Relaxed structures: Fd-3m LaRu2(111) on Pbcn W2C(010)

2 cells of LaRu2(111) on 2 of W2C(010), with [10-1] along [001]; the film is strained by +0.3% and −4.1% in the plane and +3.4% along its normal. The learned potential PET-MAD placed the film on the substrate, for up to three pairs of terminations. DFT then relaxed up to 6 Å on each side of the interface, with the rest of the substrate held and the rest of the film rigid, and the same atoms of each slab alone.

The interface (16 C, 12 La, 24 Ru and 32 W atoms), relaxed in r2SCAN+rVV10:
84
Lattice="0 5.1941 0 -9.4096 0 0 0 0 38.4" pbc="T T F"
C -7.061 1.294 6.506
C -2.356 1.294 6.506
W -5.804 2.858 6.847
W -1.1 2.858 6.847
W -8.311 4.918 6.849
W -3.607 4.918 6.849
W -5.789 0.4 8.069
W -1.085 0.4 8.069
W -8.322 2.187 8.07
W -3.617 2.187 8.07
C -7.056 3.89 8.078
C -2.351 3.89 8.078
C -4.705 1.295 9.66
C 0 1.295 9.66
W -5.922 3.035 9.665
W -1.218 3.035 9.665
W -8.194 4.747 9.662
W -3.489 4.747 9.662
W -5.921 0.425 11.14
W -1.216 0.425 11.14
W -8.195 2.166 11.14
W -3.49 2.166 11.14
C -4.705 3.893 11.136
C 0 3.893 11.136
C -7.058 1.288 12.7
C -2.354 1.293 12.698
W -5.847 3.021 12.68
W -1.146 3.025 12.674
W -8.263 4.758 12.676
W -3.557 4.765 12.671
W -5.843 0.428 14.174
W -1.149 0.428 14.178
W -8.266 2.153 14.182
W -3.562 2.165 14.179
C -7.076 3.898 14.18
C -2.375 3.904 14.181
C -9.389 1.272 15.749
W -5.903 3.026 15.683
W -1.188 3.017 15.669
C -4.663 1.297 15.753
W -8.196 4.729 15.774
W -3.471 4.758 15.788
W -5.957 0.367 17.02
W -1.235 0.34 17.061
W -8.14 2.265 17.107
W -3.428 2.341 17.113
C -0.079 3.837 17.372
C -4.79 3.884 17.402
Ru -5.964 2.571 18.536
Ru -1.274 2.555 18.534
La -3.689 0.087 19.473
La -8.216 4.796 19.477
Ru -1.45 2.256 20.844
Ru -6.159 2.375 20.87
Ru -3.737 3.278 21.392
Ru -1.445 4.978 21.396
Ru -8.461 1.419 21.481
Ru -6.098 4.878 21.473
La -3.869 1.006 22.925
La -8.603 3.747 22.916
Ru -2.325 3.686 23.545
Ru -7.049 1.09 23.597
La -5.474 3.647 24.141
La -0.78 1.123 24.163
Ru -5.536 1.088 25.821
Ru -7.87 2.374 25.842
Ru -3.184 2.369 25.843
Ru -0.831 3.685 25.821
Ru -7.889 4.966 25.843
Ru -3.165 4.971 25.842
La -0.82 1.086 27.535
La -5.525 3.683 27.535
Ru -3.968 1.073 28.179
Ru -8.673 3.671 28.179
La -7.151 1.088 28.656
La -2.446 3.685 28.656
Ru -2.414 1.113 30.439
Ru -4.836 2.347 30.405
Ru -0.18 2.406 30.404
Ru -7.119 3.71 30.439
Ru -0.131 4.944 30.405
Ru -4.885 5.003 30.404
La -7.398 1.234 31.964
La -2.694 3.831 31.964

The strained slab of Fd-3m LaRu2(111) alone (12 La and 24 Ru atoms), relaxed in r2SCAN+rVV10:
36
Lattice="0 5.1941 0 -9.4096 0 0 0 0 26.88" pbc="T T F"
La -7.577 1.099 6.939
Ru -5.782 3.678 7.354
La -3.631 1.12 7.564
Ru -8.363 3.692 8.576
Ru -3.83 3.709 9.07
Ru -1.321 2.457 9.237
Ru -1.327 4.933 9.235
Ru -8.569 1.094 9.395
Ru -6.146 2.312 9.385
Ru -6.149 5.066 9.376
La -3.681 1.106 11.012
La -8.447 3.695 11.235
Ru -2.126 3.708 11.519
Ru -6.86 1.093 11.696
La -5.287 3.702 12.143
La -0.681 1.109 12.212
Ru -5.453 1.111 13.888
Ru -7.787 2.397 13.91
Ru -3.101 2.392 13.91
Ru -0.748 3.708 13.888
Ru -7.806 4.989 13.91
Ru -3.083 4.994 13.91
La -0.737 1.109 15.602
La -5.442 3.707 15.602
Ru -3.885 1.097 16.246
Ru -8.59 3.694 16.246
La -7.068 1.111 16.723
La -2.364 3.708 16.723
Ru -2.331 1.136 18.506
Ru -4.753 2.37 18.473
Ru -0.098 2.43 18.471
Ru -7.036 3.733 18.506
Ru -4.803 5.027 18.471
Ru -0.049 4.967 18.473
La -7.316 1.257 20.031
La -2.611 3.854 20.031

The interface (16 C, 12 La, 24 Ru and 32 W atoms), relaxed in r2SCAN+rVV10:
84
Lattice="0 5.1941 0 -9.4096 0 0 0 0 38.4" pbc="T T F"
C -7.062 3.896 6.601
C -2.357 3.896 6.601
W -6.066 0.396 6.888
W -1.361 0.396 6.888
W -8.04 2.192 6.891
W -3.335 2.192 6.891
C -4.706 1.294 8.228
C -0.001 1.294 8.228
W -5.897 3.009 8.235
W -1.192 3.009 8.235
W -8.216 4.775 8.236
W -3.511 4.775 8.236
C -4.705 3.893 9.744
C 0 3.893 9.744
W -5.91 0.425 9.757
W -1.205 0.425 9.757
W -8.207 2.167 9.755
W -3.502 2.167 9.755
C -7.057 1.299 11.294
C -2.352 1.299 11.294
W -5.844 3.02 11.268
W -1.139 3.02 11.268
W -8.271 4.77 11.27
W -3.566 4.77 11.27
W -5.853 0.419 12.788
W -1.157 0.42 12.78
W -8.255 2.174 12.783
W -3.565 2.182 12.77
C -7.051 3.893 12.762
C -2.365 3.901 12.751
C -4.715 1.302 14.327
C -0.022 1.305 14.311
W -5.907 3.024 14.323
W -1.219 3.04 14.298
W -8.207 4.787 14.301
W -3.499 4.772 14.333
W -1.216 0.455 15.843
W -8.24 2.17 15.79
W -3.489 2.18 15.792
C -0.036 3.907 15.777
W -5.896 0.445 15.876
C -4.686 3.926 15.853
W -8.16 4.758 17.143
W -5.824 2.911 17.278
W -1.249 3.099 17.275
W -3.382 4.762 17.294
C -7.139 1.313 17.488
C -2.357 1.355 17.451
Ru -3.728 2.265 18.625
Ru -8.184 2.687 18.645
La -5.856 0.015 19.456
La -0.8 0.745 19.476
Ru -2.987 3.481 20.598
Ru -7.738 3.037 20.945
Ru -3.17 0.69 21.133
Ru -5.28 2.208 21.111
Ru -0.677 4.013 21.371
Ru -7.761 0.461 21.522
La -5.28 4.51 22.83
La -0.683 1.723 22.878
Ru -2.167 4.48 23.427
Ru -6.856 1.826 23.46
La -3.74 1.935 24.01
La -8.427 4.37 24.11
Ru -6.017 0.56 25.742
Ru -1.331 0.565 25.741
Ru -8.37 1.876 25.72
Ru -6.035 3.163 25.741
Ru -1.312 3.157 25.742
Ru -3.665 4.473 25.72
La -3.676 1.875 27.434
La -8.381 4.472 27.434
Ru -0.528 1.862 28.077
Ru -5.233 4.459 28.077
La -6.755 1.877 28.555
La -2.05 4.474 28.555
Ru -4.365 0.539 30.304
Ru -9.021 0.598 30.303
Ru -2.082 1.901 30.337
Ru -9.07 3.136 30.304
Ru -4.316 3.195 30.303
Ru -6.787 4.498 30.337
La -6.507 2.023 31.863
La -1.802 4.62 31.863

The interface (16 C, 12 La, 24 Ru and 32 W atoms), relaxed in r2SCAN+rVV10:
84
Lattice="0 5.1941 0 -9.4096 0 0 0 0 38.4" pbc="T T F"
C -7.062 3.896 6.926
C -2.357 3.896 6.926
W -6.066 0.396 7.213
W -1.361 0.396 7.213
W -8.04 2.192 7.216
W -3.335 2.192 7.216
C -4.706 1.294 8.553
C -0.001 1.294 8.553
W -5.897 3.009 8.56
W -1.192 3.009 8.56
W -8.216 4.775 8.562
W -3.511 4.775 8.562
W -5.91 0.425 10.082
W -1.205 0.425 10.082
W -8.207 2.167 10.08
W -3.502 2.167 10.08
C -4.705 3.893 10.069
C 0 3.893 10.069
C -7.057 1.299 11.62
C -2.352 1.299 11.62
W -5.844 3.02 11.594
W -1.139 3.02 11.594
W -8.271 4.77 11.596
W -3.566 4.77 11.596
W -5.859 0.424 13.112
W -1.156 0.42 13.11
W -8.26 2.175 13.11
W -3.544 2.177 13.105
C -7.058 3.896 13.08
C -2.349 3.894 13.088
C -4.69 1.301 14.617
C -0.013 1.293 14.629
W -5.895 3.031 14.624
W -8.225 4.758 14.63
W -1.223 3.013 14.669
W -3.473 4.772 14.664
W -5.892 0.425 16.08
W -8.202 2.18 16.076
W -3.516 2.155 16.135
W -1.202 0.433 16.151
C -4.681 3.894 16.183
C -0.025 3.889 16.192
W -6.012 3.136 17.601
W -8.109 4.752 17.584
C -7.032 1.319 17.651
W -1.344 3.039 17.653
W -3.352 4.672 17.676
C -2.385 1.284 17.776
La -5.147 0.83 19.362
La -8.652 1.995 19.457
Ru -0.205 4.7 19.658
Ru -2.163 1.167 19.796
Ru -5.03 3.383 19.965
Ru -2.475 3.703 20.105
Ru -7.368 4.4 20.777
Ru -6.788 1.797 21.312
La -4.394 0.159 22.373
Ru -2.965 2.627 22.403
La -9.392 2.747 22.446
Ru -7.71 0.07 23.02
La -1.439 0.157 23.471
La -6.021 2.844 23.625
Ru -6.133 0.24 25.149
Ru -1.428 2.838 25.149
Ru -8.468 1.527 25.171
Ru -3.782 1.522 25.172
Ru -8.486 4.119 25.172
Ru -3.763 4.124 25.171
La -1.438 0.233 26.932
La -6.143 2.83 26.932
Ru -4.612 0.22 27.364
Ru -9.316 2.817 27.364
La -7.748 0.227 28.074
La -3.043 2.824 28.074
Ru -3.162 0.215 29.753
Ru -5.375 1.441 29.761
Ru -0.676 1.585 29.77
Ru -7.867 2.812 29.753
Ru -0.67 4.038 29.761
Ru -5.381 4.183 29.77
La -7.812 0.206 31.626
Ru -1.555 0.206 31.595
Ru -6.26 2.803 31.595
La -3.108 2.803 31.626

The strained slab of Fd-3m LaRu2(111) alone (12 La and 24 Ru atoms), relaxed in r2SCAN+rVV10:
36
Lattice="0 5.1941 0 -9.4096 0 0 0 0 25.6" pbc="T T F"
La -4.195 0.156 6.435
La -8.903 2.783 6.434
Ru -9.383 0.088 8.013
Ru -6.87 1.321 8.024
Ru -2.17 1.447 8.029
Ru -4.679 2.67 8.013
Ru -2.164 3.926 8.022
Ru -6.873 4.037 8.03
La -4.579 0.045 9.799
La -9.286 2.649 9.799
Ru -7.709 0.055 10.302
Ru -3.005 2.643 10.302
La -1.461 0.046 10.966
La -6.167 2.643 10.964
Ru -6.257 0.041 12.621
Ru -8.592 1.327 12.642
Ru -3.906 1.322 12.643
Ru -1.552 2.638 12.621
Ru -8.611 3.919 12.643
Ru -3.887 3.925 12.642
La -1.562 0.034 14.404
La -6.267 2.631 14.404
Ru -4.736 0.021 14.836
Ru -0.031 2.618 14.836
La -7.872 0.027 15.546
La -3.167 2.624 15.546
Ru -3.286 0.015 17.224
Ru -5.499 1.242 17.232
Ru -0.8 1.386 17.241
Ru -7.991 2.613 17.224
Ru -0.794 3.839 17.232
Ru -5.505 3.983 17.241
La -7.936 0.007 19.097
Ru -1.679 0.006 19.067
Ru -6.384 2.603 19.067
La -3.232 2.604 19.097
